Relaxed point defects in Zn11Mg3O14 (R3)

Each is one defect in a periodic cell, named by the atoms that it adds and removes. Nearby atoms may have rearranged, and its site needn't be the most stable one. Unless it was free, the lattice is the bulk crystal's, which may come from another functional.

O in place of one Mg atom (Mg11O57Zn44, charge -3, atomic moments summing to 0.9 μB), loosely relaxed in r2SCAN+rVV10:
112
Lattice="0 9.1685 4.8962 7.9402 -4.5843 4.8962 7.9402 4.5843 -4.8962" pbc="T T T"
Zn 8.503 6.26 -2.521
Zn 3.956 2.29 -2.414
Zn 9.008 3.314 -2.437
Zn 6.204 4.245 -2.416
O 8.493 1.651 -1.22
O 5.701 2.613 -1.206
O 10.739 3.605 -1.207
O 5.128 5.558 -1.183
O 10.216 6.479 -1.203
O 7.403 7.484 -1.155
O 7.952 4.57 -1.13
Zn 7.933 -0.008 0.038
Zn 5.126 0.95 0.029
Zn 13.28 1.272 -0.044
Zn 10.235 1.911 -0.016
Zn 2.177 1.996 -0.012
Mg 7.377 2.938 -0.003
Zn 4.538 3.925 0.003
Zn 12.292 3.994 0.006
Mg 9.611 4.911 0.003
Mg 6.802 5.894 -0.014
Zn 9.088 7.834 0.007
Zn 6.248 8.858 -0.045
Zn 8.505 10.842 0.032
O 4.499 -0.669 1.151
O 12.455 -0.71 1.228
O 1.72 0.293 1.209
O 9.681 0.297 1.173
O 6.829 1.35 1.169
O 3.99 2.279 1.186
O 11.906 2.255 1.247
O 9.082 3.272 1.205
O 6.266 4.262 1.2
O 11.286 5.236 1.22
O 3.395 5.27 1.199
O 8.509 6.185 1.214
O 5.701 7.186 1.212
O 10.784 8.181 1.189
O 5.091 10.154 1.219
O 10.214 11.133 1.162
O 14.753 1.165 1.35
O 1.268 3.306 1.292
O 7.958 9.144 1.262
O 7.369 12.109 1.272
O 14.271 4.593 1.746
Zn 13.745 2.745 2.266
Zn 11.782 11.422 2.348
Zn 3.448 0.639 2.403
Zn 11.406 0.635 2.425
Zn 8.535 1.645 2.401
Zn 5.715 2.588 2.424
Zn 2.874 3.551 2.436
Zn 5.099 5.565 2.43
Zn 2.289 6.566 2.421
Zn 10.21 6.576 2.447
Zn 7.389 7.512 2.449
Zn 4.564 8.497 2.439
Zn 12.53 8.6 2.444
Zn 9.022 -1.312 2.504
Zn 10.791 3.577 2.477
Zn 0.14 4.557 2.504
Zn 7.945 4.579 2.474
Zn 9.619 9.49 2.456
Zn 6.782 10.451 2.452
Zn 12.976 5.695 2.569
Zn 6.315 -0.514 2.725
O 5.533 -2.293 3.179
O 8.594 -3.037 3.576
O 8.053 0.146 3.577
O 5.119 1.028 3.635
O 4.488 3.926 3.603
O 11.28 9.761 3.639
O 10.774 -0.966 3.689
O 10.242 1.954 3.677
O 7.359 2.958 3.674
O 12.429 3.949 3.737
O 1.722 4.919 3.709
O 9.665 4.913 3.686
O 6.806 5.912 3.661
O 3.969 6.877 3.69
O 11.904 6.885 3.742
O 9.103 7.841 3.675
O 1.181 7.851 3.672
O 6.246 8.797 3.678
O 14.195 8.788 3.699
O 3.431 9.813 3.677
O 14.769 6.006 3.865
Mg 3.394 5.211 4.843
Zn 7.932 -4.506 4.879
O 6.159 -1.139 4.916
Mg 9.624 0.292 4.881
Zn 4 2.301 4.886
Zn 11.936 2.286 4.859
Zn 9.062 3.227 4.869
Zn 6.242 4.201 4.86
Mg 11.337 5.236 4.923
Zn 8.521 6.223 4.895
Mg 5.673 7.183 4.927
Mg 2.835 8.208 4.861
Mg 10.802 8.203 4.906
Mg 6.803 1.057 4.96
Mg 13.626 7.264 4.962
O 5.066 5.466 5.914
O 8.544 1.628 6.076
O 5.672 2.623 6.104
O 10.789 3.633 6.113
O 7.952 4.544 6.094
O 10.232 6.558 6.073
O 7.378 7.529 6.071
Zn 9.683 4.902 7.318
Zn 6.904 5.793 7.287
Zn 7.392 2.865 7.358

O in place of one Zn atom (Mg12O57Zn43, charge +2), loosely relaxed in r2SCAN+rVV10:
112
Lattice="0 9.1685 4.8962 7.9402 -4.5843 4.8962 7.9402 4.5843 -4.8962" pbc="T T T"
Zn 9.003 3.303 -2.522
Zn 6.29 4.256 -2.517
Zn 8.51 6.176 -2.482
Zn 3.977 2.291 -2.423
Zn 11.876 2.313 -2.44
Zn 7.93 9.183 -2.414
O 8.511 1.664 -1.21
O 5.65 2.611 -1.171
O 10.796 3.627 -1.209
O 7.936 4.589 -1.199
O 5.101 5.554 -1.204
O 10.198 6.541 -1.204
O 7.346 7.533 -1.217
Zn 5.128 0.965 0.014
Zn 13.082 0.956 0.002
Zn 10.211 1.985 -0.019
Mg 7.375 2.952 -0.012
Zn 4.556 3.939 -0.001
Zn 12.479 3.939 0.011
Mg 9.64 4.919 -0.012
Mg 6.805 5.893 -0.01
Zn 9.062 7.861 -0.003
Zn 6.244 8.859 0.016
Zn 8.472 10.899 0.011
Zn 2.366 1.975 0.082
O 4.563 -0.67 1.189
O 12.467 -0.667 1.201
O 9.682 0.337 1.181
O 6.85 1.325 1.217
O 11.907 2.308 1.221
O 1.113 3.228 1.169
O 9.064 3.296 1.188
O 6.268 4.264 1.211
O 14.177 4.305 1.208
O 3.362 5.219 1.205
O 11.318 5.256 1.21
O 8.508 6.207 1.19
O 5.68 7.171 1.205
O 10.788 8.234 1.22
O 7.947 9.143 1.218
O 5.052 10.135 1.202
O 10.211 11.159 1.185
O 1.853 0.345 1.298
O 14.635 1.449 1.339
O 4.008 2.306 1.259
O 7.301 12.012 1.29
Zn 9.104 -1.205 2.357
Zn 6.261 -0.323 2.444
Zn 11.386 0.648 2.43
Zn 8.525 1.638 2.431
Zn 5.704 2.653 2.447
Zn 10.741 3.6 2.429
Zn 5.1 5.564 2.442
Zn 13.025 5.605 2.447
Zn 2.287 6.504 2.413
Zn 10.204 6.563 2.438
Zn 7.402 7.512 2.43
Zn 4.554 8.484 2.431
Zn 12.434 8.493 2.421
Zn 9.621 9.542 2.428
Zn 3.461 0.644 2.484
Zn 13.571 2.679 2.481
Zn 2.809 3.577 2.476
Zn 7.948 4.592 2.469
Zn 6.775 10.454 2.462
O 1.251 7.765 3.56
O 14.039 8.807 3.588
O 5.728 -2.001 3.692
O 10.708 -1.026 3.68
O 7.946 -0.076 3.709
O 5.138 0.983 3.664
O 10.193 1.914 3.658
O 7.374 2.929 3.701
O 4.521 3.95 3.676
O 12.465 3.925 3.659
O 1.704 4.892 3.674
O 9.649 4.899 3.696
O 6.812 5.9 3.703
O 14.732 5.926 3.69
O 3.976 6.881 3.69
O 11.891 6.872 3.718
O 9.097 7.867 3.684
O 6.233 8.818 3.681
O 3.326 9.818 3.695
O 11.333 9.829 3.669
O 8.385 -3.203 3.885
O 8.024 -4.22 4.667
Mg 9.631 0.299 4.882
Mg 6.806 1.326 4.909
Zn 3.966 2.299 4.885
Zn 11.909 2.277 4.871
Zn 9.071 3.249 4.891
Zn 6.224 4.256 4.895
Mg 11.341 5.243 4.884
Mg 3.379 5.256 4.882
Zn 8.513 6.223 4.895
Mg 5.675 7.206 4.881
Mg 13.636 7.226 4.913
Mg 2.801 8.193 4.891
Mg 10.786 8.199 4.874
Zn 7.949 9.178 4.861
Mg 7.308 -1.602 4.972
O 8.506 1.593 6.08
O 5.676 2.626 6.1
O 10.796 3.594 6.06
O 5.064 5.595 6.058
O 10.19 6.554 6.14
O 7.945 4.608 6.194
O 7.383 7.506 6.157
Zn 9.695 4.851 7.286
Zn 6.67 5.863 7.28
Zn 7.404 2.968 7.402

O in place of one Zn atom (Mg12O57Zn43, charge -2), loosely relaxed in r2SCAN+rVV10:
112
Lattice="0 9.1685 4.8962 7.9402 -4.5843 4.8962 7.9402 4.5843 -4.8962" pbc="T T T"
Zn 9.015 3.362 -2.581
Zn 6.235 4.123 -2.424
Zn 8.646 6.185 -2.436
O 8.5 1.648 -1.205
O 5.682 2.605 -1.181
O 10.795 3.595 -1.191
O 7.938 4.576 -1.185
O 10.212 6.534 -1.182
O 7.369 7.499 -1.243
O 5.07 5.573 -1.124
Zn 12.974 0.893 -0.121
Zn 5.094 0.977 0.01
Zn 2.176 1.886 0.012
Zn 10.186 1.976 -0.017
Mg 7.375 2.937 -0.005
Zn 4.517 3.922 0.012
Zn 12.497 3.877 0.023
Mg 9.654 4.889 -0.007
Mg 6.802 5.892 -0.024
Zn 9.074 7.868 -0.006
Zn 6.258 8.858 0.006
Zn 8.496 10.915 -0.011
O 15.489 1.264 0.894
O 12.39 -0.768 1.187
O 4.612 -0.697 1.184
O 9.646 0.291 1.196
O 6.828 1.334 1.208
O 4.016 2.326 1.244
O 9.024 3.295 1.197
O 1.208 3.367 1.18
O 14.22 4.227 1.181
O 6.268 4.277 1.202
O 11.321 5.235 1.202
O 3.378 5.278 1.242
O 8.514 6.193 1.181
O 5.713 7.191 1.208
O 10.802 8.213 1.205
O 7.964 9.139 1.212
O 5.082 10.129 1.183
O 10.235 11.147 1.186
O 1.97 0.304 1.295
O 11.789 2.315 1.253
O 7.308 11.985 1.294
O 14.128 1.195 1.421
Zn 3.977 -2.282 2.443
Zn 9.115 -1.276 2.38
Zn 6.287 -0.343 2.427
Zn 11.409 0.632 2.427
Zn 8.521 1.626 2.437
Zn 5.691 2.649 2.442
Zn 2.836 3.598 2.438
Zn 10.718 3.588 2.447
Zn 5.097 5.572 2.436
Zn 13.032 5.587 2.437
Zn 2.278 6.553 2.432
Zn 10.217 6.558 2.428
Zn 7.408 7.509 2.432
Zn 4.54 8.494 2.434
Zn 12.47 8.479 2.395
Zn 9.627 9.551 2.423
Zn 3.516 0.622 2.466
Zn 13.552 2.727 2.513
Zn 0.028 4.582 2.454
Zn 7.933 4.586 2.471
Zn 6.784 10.419 2.45
O 8.596 -2.784 3.511
O 1.242 7.796 3.604
O 9.101 7.857 3.649
O 14.051 8.77 3.587
O 5.716 -1.987 3.698
O 10.798 -0.952 3.688
O 7.938 0.046 3.708
O 5.144 0.966 3.674
O 10.182 1.944 3.681
O 7.352 2.942 3.686
O 4.522 3.951 3.679
O 12.455 3.965 3.676
O 1.718 4.9 3.703
O 9.648 4.898 3.671
O 6.807 5.902 3.68
O 14.738 5.894 3.675
O 11.893 6.844 3.696
O 4.009 6.877 3.719
O 6.243 8.812 3.661
O 3.422 9.809 3.676
O 11.298 9.806 3.673
Mg 7.464 -1.61 4.813
Mg 9.671 0.343 4.881
Mg 6.812 1.313 4.899
Zn 3.98 2.282 4.875
Zn 11.902 2.298 4.901
Zn 9.068 3.267 4.913
Zn 6.231 4.256 4.921
Mg 3.4 5.248 4.886
Mg 11.339 5.235 4.891
Zn 8.506 6.213 4.913
Mg 5.695 7.187 4.9
Mg 13.647 7.231 4.899
Mg 2.822 8.202 4.88
Mg 10.761 8.155 4.867
Zn 7.939 9.165 4.87
O 10.221 6.516 6.034
O 8.486 1.624 6.083
O 5.677 2.56 6.073
O 10.799 3.63 6.081
O 7.928 4.57 6.119
O 5.091 5.581 6.082
O 7.353 7.535 6.066
Zn 7.421 2.986 7.432
Zn 9.596 4.922 7.414
Zn 11.868 6.848 7.351
Zn 6.859 5.817 7.461

O in place of one Zn atom (Mg12O57Zn43, charge -4), loosely relaxed in r2SCAN+rVV10:
112
Lattice="0 9.1685 4.8962 7.9402 -4.5843 4.8962 7.9402 4.5843 -4.8962" pbc="T T T"
Zn 9.047 3.205 -2.495
Zn 6.296 4.117 -2.518
Zn 8.533 6.195 -2.487
Zn 4.047 2.314 -2.423
Zn 11.91 2.27 -2.415
Zn 7.934 9.154 -2.387
O 5.168 5.382 -1.534
O 8.491 1.633 -1.234
O 5.663 2.649 -1.165
O 10.771 3.593 -1.195
O 8.008 4.51 -1.227
O 10.195 6.506 -1.241
O 7.404 7.489 -1.236
Mg 6.925 5.775 -0.119
Zn 8.523 10.842 -0.056
Zn 13.078 0.965 0.021
Zn 2.276 1.995 0.016
Zn 10.22 1.954 -0.021
Mg 7.381 2.883 -0.001
Zn 12.501 3.915 -0.001
Zn 4.617 4.133 0.04
Mg 9.682 4.871 -0.033
Zn 11.899 6.861 -0.009
Zn 5.062 1.164 0.149
Zn 9.038 7.835 0.068
Zn 6.249 8.548 0.309
O 5.427 6.683 0.558
O 12.47 -0.708 1.094
O 3.242 5.15 1.143
O 8.58 6.108 1.1
O 8.124 9.327 1.066
O 5.044 10.25 1.145
O 7.38 12.172 1.133
O 1.74 0.306 1.207
O 9.676 0.298 1.215
O 14.791 1.343 1.174
O 11.909 2.293 1.209
O 1.088 3.262 1.188
O 9.112 3.265 1.182
O 6.357 4.237 1.174
O 14.2 4.249 1.204
O 11.33 5.249 1.19
O 10.813 8.203 1.211
O 10.268 11.151 1.196
O 4.486 -0.711 1.324
O 3.935 2.312 1.267
O 6.842 1.491 1.443
O 6.213 8.112 2.237
Zn 6.251 -0.259 2.392
Zn 11.382 0.593 2.389
Zn 10.755 3.62 2.404
Zn 7.935 4.677 2.447
Zn 5.577 6.221 2.382
Zn 2.366 6.507 2.42
Zn 10.107 6.585 2.417
Zn 12.483 8.48 2.443
Zn 9.609 9.451 2.425
Zn 9.077 -1.334 2.457
Zn 3.432 0.638 2.483
Zn 8.513 1.674 2.474
Zn 13.604 2.606 2.515
Zn 5.686 2.796 2.491
Zn 2.857 3.628 2.46
Zn 13.052 5.545 2.461
Zn 4.419 8.641 2.485
Zn 6.815 9.945 2.584
O 10.162 1.906 3.643
O 12.413 3.964 3.613
O 1.766 4.911 3.637
O 14.754 5.922 3.622
O 8.503 -2.947 3.713
O 5.699 -1.984 3.709
O 10.745 -0.995 3.652
O 7.927 -0.021 3.737
O 5.132 0.96 3.718
O 4.503 3.872 3.729
O 9.657 4.896 3.685
O 4.003 6.89 3.743
O 11.923 6.866 3.67
O 1.222 7.846 3.664
O 9.22 7.872 3.739
O 14.177 8.804 3.653
O 3.364 9.817 3.707
O 11.348 9.814 3.683
O 7.399 2.963 3.761
O 6.818 5.801 3.838
O 6.272 9.089 4.365
Zn 11.679 2.293 4.8
Zn 8.506 6.275 4.837
Mg 7.355 -1.646 4.901
Mg 9.59 0.278 4.886
Mg 6.8 1.307 4.9
Zn 9.017 3.319 4.935
Zn 6.194 4.251 4.919
Mg 3.434 5.234 4.868
Mg 11.36 5.256 4.861
Mg 13.659 7.147 4.872
Mg 5.728 7.273 4.92
Mg 2.869 8.191 4.933
Mg 10.827 8.158 4.874
Zn 8.072 9.09 4.921
O 8.509 1.615 6.076
O 5.7 2.589 6.107
O 10.772 3.648 6.106
O 5.085 5.574 6.118
O 10.229 6.541 6.088
O 7.956 4.578 6.192
O 7.388 7.462 6.226
Zn 7.417 2.913 7.333
Zn 9.62 4.965 7.341
Zn 6.772 5.865 7.359
Zn 7.959 4.587 9.772

O in place of one Zn atom (Mg12O57Zn43, charge -1, atomic moments summing to 0.9 μB), loosely relaxed in r2SCAN+rVV10:
112
Lattice="0 9.1685 4.8962 7.9402 -4.5843 4.8962 7.9402 4.5843 -4.8962" pbc="T T T"
Zn 9.012 3.342 -2.571
Zn 6.222 4.105 -2.41
Zn 8.668 6.194 -2.431
O 7.384 7.473 -1.278
O 8.5 1.65 -1.206
O 5.671 2.601 -1.175
O 10.794 3.596 -1.195
O 7.943 4.582 -1.205
O 5.095 5.566 -1.173
O 10.22 6.535 -1.174
Zn 12.948 0.898 -0.124
Zn 5.097 0.973 0.009
Zn 2.219 1.914 0.001
Zn 10.184 1.976 -0.018
Mg 7.377 2.935 -0.004
Zn 4.523 3.927 0.015
Zn 12.497 3.89 0.017
Mg 9.658 4.889 -0.004
Mg 6.812 5.89 -0.029
Zn 9.076 7.868 -0.002
Zn 6.254 8.857 0.008
Zn 8.491 10.915 -0.007
O 15.515 1.222 0.84
O 4.596 -0.69 1.189
O 12.401 -0.741 1.183
O 9.645 0.288 1.203
O 6.827 1.334 1.209
O 4.008 2.326 1.24
O 11.832 2.295 1.236
O 1.196 3.342 1.192
O 9.036 3.29 1.196
O 14.221 4.219 1.183
O 6.267 4.276 1.19
O 11.326 5.227 1.208
O 3.385 5.272 1.225
O 8.514 6.19 1.179
O 5.712 7.188 1.188
O 10.801 8.214 1.21
O 7.959 9.135 1.205
O 5.074 10.134 1.193
O 10.228 11.154 1.189
O 1.948 0.337 1.321
O 7.299 11.988 1.301
O 14.2 1.181 1.384
Zn 3.972 -2.284 2.441
Zn 9.105 -1.282 2.383
Zn 6.283 -0.334 2.428
Zn 11.391 0.637 2.424
Zn 8.52 1.63 2.44
Zn 5.694 2.654 2.442
Zn 2.842 3.607 2.447
Zn 10.728 3.584 2.444
Zn 5.099 5.574 2.437
Zn 13.028 5.591 2.444
Zn 2.279 6.557 2.436
Zn 10.215 6.556 2.431
Zn 7.406 7.506 2.43
Zn 4.536 8.49 2.436
Zn 12.467 8.474 2.396
Zn 9.624 9.543 2.42
Zn 6.782 10.412 2.449
Zn 3.523 0.628 2.475
Zn 13.557 2.732 2.508
Zn 0.027 4.595 2.465
Zn 7.937 4.585 2.472
O 8.576 -2.786 3.544
O 1.232 7.799 3.612
O 14.043 8.78 3.595
O 5.714 -1.992 3.711
O 10.79 -0.953 3.681
O 7.944 0.046 3.704
O 5.144 0.969 3.671
O 10.196 1.942 3.676
O 7.357 2.942 3.686
O 4.525 3.949 3.678
O 12.457 3.957 3.678
O 1.72 4.898 3.7
O 9.649 4.896 3.674
O 6.805 5.904 3.679
O 14.731 5.889 3.681
O 11.886 6.843 3.705
O 4.005 6.878 3.714
O 9.094 7.856 3.655
O 6.241 8.81 3.663
O 3.407 9.811 3.683
O 11.287 9.807 3.673
Mg 7.458 -1.578 4.814
Mg 9.668 0.345 4.886
Mg 6.815 1.32 4.903
Zn 3.981 2.286 4.884
Zn 11.905 2.296 4.895
Zn 9.069 3.267 4.917
Zn 6.232 4.258 4.92
Mg 11.334 5.233 4.896
Mg 3.399 5.252 4.888
Zn 8.504 6.209 4.906
Mg 5.689 7.189 4.9
Mg 13.643 7.232 4.898
Mg 2.809 8.206 4.883
Mg 10.756 8.154 4.868
Zn 7.937 9.166 4.869
O 8.492 1.619 6.084
O 5.681 2.561 6.078
O 10.797 3.627 6.084
O 7.927 4.577 6.129
O 5.088 5.585 6.084
O 10.21 6.526 6.058
O 7.357 7.537 6.087
Zn 11.875 6.845 7.347
Zn 7.417 2.988 7.435
Zn 9.589 4.914 7.415
Zn 6.827 5.822 7.443

O in place of one Zn atom (Mg12O57Zn43, charge -3, atomic moments summing to 0.9 μB), loosely relaxed in r2SCAN+rVV10:
112
Lattice="0 9.1685 4.8962 7.9402 -4.5843 4.8962 7.9402 4.5843 -4.8962" pbc="T T T"
Zn 9.047 3.221 -2.484
Zn 6.28 4.187 -2.497
Zn 8.534 6.202 -2.473
Zn 4.021 2.306 -2.428
Zn 7.928 9.154 -2.391
O 5.15 5.452 -1.4
O 10.216 6.504 -1.252
O 8.542 1.666 -1.215
O 5.686 2.636 -1.214
O 10.793 3.604 -1.206
O 7.984 4.532 -1.214
O 7.405 7.493 -1.248
Mg 6.892 5.824 -0.081
Zn 13.076 0.971 0.002
Zn 2.264 1.976 0.011
Zn 10.237 1.968 -0.015
Mg 7.385 2.898 0.001
Zn 12.504 3.923 -0.006
Zn 4.574 4.009 0.015
Mg 9.679 4.885 -0.034
Zn 8.516 10.827 -0.025
Zn 5.067 1.107 0.129
Zn 9.023 7.84 0.077
Zn 6.279 8.665 0.281
O 5.524 6.904 0.727
O 12.489 -0.706 1.141
O 8.58 6.123 1.099
O 8.019 9.308 1.13
O 1.733 0.301 1.204
O 9.693 0.297 1.23
O 14.779 1.342 1.185
O 3.957 2.313 1.238
O 11.921 2.288 1.214
O 1.117 3.272 1.187
O 9.101 3.281 1.194
O 6.297 4.261 1.18
O 14.208 4.251 1.189
O 3.339 5.2 1.194
O 11.339 5.249 1.183
O 10.796 8.205 1.208
O 5.091 10.179 1.162
O 10.248 11.142 1.209
O 7.364 12.156 1.164
O 4.515 -0.684 1.251
O 6.851 1.451 1.389
Zn 9.078 -1.33 2.449
Zn 6.27 -0.292 2.395
Zn 11.393 0.615 2.405
Zn 10.751 3.621 2.409
Zn 7.933 4.703 2.448
Zn 5.3 5.854 2.396
Zn 2.298 6.509 2.432
Zn 10.115 6.587 2.416
Zn 12.477 8.484 2.447
Zn 9.591 9.459 2.444
Zn 3.44 0.635 2.476
Zn 8.526 1.665 2.469
Zn 13.614 2.639 2.492
Zn 5.708 2.737 2.502
Zn 2.844 3.612 2.463
Zn 13.042 5.551 2.454
O 6.129 7.959 2.519
Zn 4.339 8.567 2.451
Zn 6.774 10.15 2.539
O 12.411 3.959 3.606
O 14.746 5.914 3.639
O 8.5 -2.937 3.698
O 5.711 -1.968 3.686
O 10.772 -0.986 3.678
O 7.958 -0.026 3.729
O 5.148 0.975 3.694
O 10.192 1.909 3.667
O 7.413 2.922 3.744
O 4.51 3.909 3.689
O 1.73 4.882 3.673
O 9.663 4.916 3.683
O 3.935 6.845 3.74
O 11.939 6.866 3.692
O 1.196 7.849 3.676
O 9.236 7.878 3.743
O 14.182 8.811 3.66
O 3.377 9.811 3.695
O 11.366 9.814 3.693
O 6.798 5.738 3.802
O 6.339 9.144 4.211
Mg 5.768 7.283 4.746
Zn 11.789 2.274 4.78
Zn 8.491 6.273 4.806
Mg 7.372 -1.644 4.894
Mg 9.633 0.297 4.9
Mg 6.82 1.297 4.895
Zn 3.961 2.283 4.878
Zn 9.045 3.305 4.903
Zn 6.212 4.234 4.929
Mg 3.415 5.228 4.888
Mg 11.356 5.246 4.855
Mg 13.655 7.157 4.881
Mg 2.855 8.174 4.924
Mg 10.841 8.163 4.889
Zn 8.103 9.131 4.907
O 8.522 1.604 6.093
O 5.695 2.589 6.097
O 10.762 3.638 6.084
O 5.076 5.567 6.112
O 10.254 6.542 6.104
O 7.966 4.567 6.178
O 7.39 7.484 6.155
Zn 7.408 2.917 7.338
Zn 9.606 4.963 7.335
Zn 6.77 5.878 7.308
Zn 3.986 6.86 7.348
Zn 7.948 4.582 9.77

Mg in place of one O atom (Mg13O55Zn44, charge +2), loosely relaxed in r2SCAN+rVV10:
112
Lattice="0 9.1685 4.8962 7.9402 -4.5843 4.8962 7.9402 4.5843 -4.8962" pbc="T T T"
Zn 9.055 3.29 -2.459
Zn 6.261 4.266 -2.458
Zn 8.504 6.198 -2.458
Zn 3.973 2.276 -2.418
Zn 11.921 2.303 -2.417
Zn 7.925 9.175 -2.418
O 8.484 1.694 -1.215
O 5.685 2.608 -1.198
O 10.779 3.619 -1.199
O 7.94 4.585 -1.169
O 5.166 5.558 -1.214
O 10.171 6.501 -1.214
O 7.357 7.526 -1.198
Zn 7.895 0.16 0.002
Zn 5.081 0.982 0.002
Zn 13.074 0.999 -0.005
Zn 2.268 1.929 -0.007
Zn 10.218 1.97 0
Mg 7.35 2.969 -0.011
Zn 4.538 3.918 -0.001
Zn 12.49 3.909 0.001
Mg 9.635 4.881 -0.01
Mg 6.837 5.903 -0.01
Zn 4.135 6.835 0.001
Zn 11.795 6.758 0.002
Zn 9.064 7.865 -0.001
Zn 6.251 8.863 0.001
Zn 8.476 10.825 -0.007
O 4.533 -0.66 1.202
O 12.487 -0.678 1.203
O 1.71 0.299 1.207
O 9.624 0.271 1.159
O 14.766 1.332 1.208
O 3.958 2.291 1.224
O 11.917 2.283 1.223
O 1.11 3.276 1.203
O 9.041 3.269 1.215
O 6.25 4.289 1.216
O 14.187 4.258 1.202
O 3.362 5.283 1.16
O 8.53 6.196 1.217
O 10.832 8.2 1.161
O 7.945 9.181 1.223
O 5.102 10.158 1.202
O 10.222 11.155 1.201
O 7.343 12.123 1.207
O 6.807 1.386 1.26
O 11.278 5.203 1.26
O 5.739 7.163 1.262
Zn 3.407 0.637 2.435
Zn 11.419 0.606 2.425
Zn 8.509 1.614 2.432
Zn 13.625 2.633 2.434
Zn 5.642 2.65 2.433
Zn 2.755 3.559 2.425
Zn 10.764 3.562 2.432
Zn 7.94 4.584 2.36
Zn 5.081 5.576 2.43
Zn 10.229 6.562 2.431
Zn 7.415 7.542 2.432
Zn 9.644 9.587 2.425
Zn 6.788 10.484 2.434
Zn 9.064 -1.264 2.507
Zn 6.212 -0.291 2.478
Zn 13.029 5.528 2.477
Zn 2.314 6.534 2.509
Zn 4.582 8.52 2.479
Zn 12.443 8.485 2.506
O 10.229 1.814 3.559
O 4.396 3.988 3.561
O 9.195 7.95 3.56
O 8.493 -2.912 3.685
O 5.704 -1.971 3.664
O 10.776 -1.003 3.679
O 7.931 0.039 3.73
O 5.107 1.029 3.706
O 12.437 3.908 3.706
O 1.684 4.923 3.679
O 14.734 5.926 3.663
O 11.88 6.85 3.728
O 4.009 6.863 3.731
O 1.172 7.855 3.683
O 6.28 8.813 3.706
O 14.157 8.812 3.685
O 3.383 9.798 3.663
O 11.36 9.832 3.679
O 7.268 3.055 3.812
O 9.602 4.761 3.816
O 6.955 5.926 3.822
Mg 7.359 -1.639 4.895
Mg 9.656 0.226 4.887
Mg 6.804 1.323 4.922
Zn 5.689 4.065 4.949
Mg 7.946 4.579 4.878
Mg 11.336 5.231 4.921
Mg 3.307 5.277 4.889
Mg 5.682 7.201 4.924
Mg 13.62 7.193 4.894
Mg 2.842 8.201 4.895
Mg 10.855 8.249 4.887
Zn 9.53 2.892 4.956
Zn 8.609 6.797 4.951
O 8.523 1.616 6.081
O 5.079 5.566 6.083
O 10.217 6.571 6.081
O 5.646 2.537 6.167
O 10.87 3.621 6.171
O 7.311 7.599 6.17
Zn 7.426 3.014 7.311
Zn 9.559 4.924 7.312
Zn 6.834 5.823 7.315
Zn 7.94 4.585 9.785

Mg in place of one O atom (Mg13O55Zn44, charge +4), loosely relaxed in r2SCAN+rVV10:
112
Lattice="0 9.1685 4.8962 7.9402 -4.5843 4.8962 7.9402 4.5843 -4.8962" pbc="T T T"
Zn 7.958 4.515 -4.796
Zn 11.871 2.311 -2.424
Zn 4.287 2.582 -2.432
Zn 9.073 3.258 -2.44
Zn 6.348 4.327 -2.44
Zn 8.53 6.192 -2.441
Zn 7.949 9.049 -2.407
O 5.12 5.516 -1.256
O 8.523 1.668 -1.221
O 5.759 2.621 -1.155
O 10.775 3.614 -1.187
O 7.954 4.585 -1.177
O 10.188 6.517 -1.227
O 7.314 7.461 -1.245
Zn 11.848 6.869 -0.056
Zn 7.972 0.036 -0.039
Zn 13.02 1.071 0.043
Zn 10.212 1.994 -0.015
Mg 7.395 2.961 0.009
Zn 4.548 3.934 0.036
Zn 12.462 3.965 -0.007
Mg 9.629 4.913 -0.006
Mg 6.802 5.883 -0.005
Zn 9.053 7.85 -0.005
Zn 6.173 8.775 0.047
Zn 8.481 10.744 0.032
Zn 5.167 0.989 0.059
Zn 2.314 1.955 0.094
O 12.54 -0.619 1.08
O 14.784 1.311 1.117
O 1.111 3.268 1.13
O 4.565 -0.715 1.241
O 1.714 0.306 1.24
O 9.688 0.357 1.177
O 6.841 1.333 1.224
O 3.97 2.337 1.248
O 9.043 3.295 1.21
O 6.238 4.29 1.213
O 14.177 4.299 1.242
O 11.28 5.233 1.212
O 3.309 5.326 1.173
O 8.469 6.233 1.186
O 5.602 7.193 1.211
O 10.774 8.22 1.172
O 7.881 9.171 1.212
O 10.253 11.104 1.234
O 7.274 12.094 1.232
O 11.921 2.332 1.271
O 4.9 10.159 1.301
Zn 9.038 -1.227 2.38
Zn 6.23 -0.29 2.422
Zn 11.354 0.666 2.415
Zn 8.512 1.629 2.402
Zn 13.601 2.63 2.446
Zn 5.655 2.656 2.422
Zn 2.796 3.59 2.444
Zn 10.699 3.578 2.42
Zn 7.923 4.612 2.432
Zn 5.049 5.577 2.414
Zn 10.205 6.606 2.381
Zn 7.409 7.535 2.417
Zn 12.478 8.507 2.373
Zn 9.65 9.535 2.408
Zn 3.429 0.635 2.454
Zn 12.857 5.41 2.466
Zn 2.245 6.57 2.482
Zn 4.618 8.495 2.529
Zn 6.827 10.456 2.472
O 8.562 -3.128 3.415
O 10.793 -1.052 3.615
O 5.126 0.989 3.641
O 4.476 3.976 3.612
O 1.676 4.865 3.646
O 11.969 6.882 3.647
O 9.136 7.946 3.602
O 5.704 -1.952 3.731
O 7.944 -0.029 3.703
O 10.177 1.905 3.682
O 7.367 2.972 3.724
O 9.603 4.941 3.661
O 6.843 5.885 3.743
O 3.981 6.881 3.68
O 6.294 8.797 3.685
O 11.464 9.824 3.655
O 12.33 3.891 3.785
O 14.622 5.753 3.804
O 1.196 7.708 3.887
O 3.519 9.735 3.896
Zn 9.081 3.216 4.749
Mg 6.768 1.288 4.814
Zn 11.919 2.208 4.828
Zn 6.113 4.248 4.771
Zn 8.53 6.369 4.753
Mg 10.822 8.267 4.808
Mg 7.367 -1.634 4.894
Mg 9.628 0.306 4.879
Mg 3.371 5.232 4.867
Mg 11.25 5.275 4.852
Mg 13.594 7.141 4.905
Mg 5.681 7.205 4.883
Mg 2.849 8.144 4.958
O 5.602 2.622 5.941
O 10.153 6.722 5.877
O 5.148 5.546 6.043
O 8.416 1.698 6.123
O 7.364 7.491 6.095
O 10.167 3.926 6.276
Zn 6.969 2.378 7.273
Zn 6.623 6.048 7.34
Mg 8.514 4.22 7.404
Zn 10.391 5.634 7.369
O 6.594 4.128 8.171
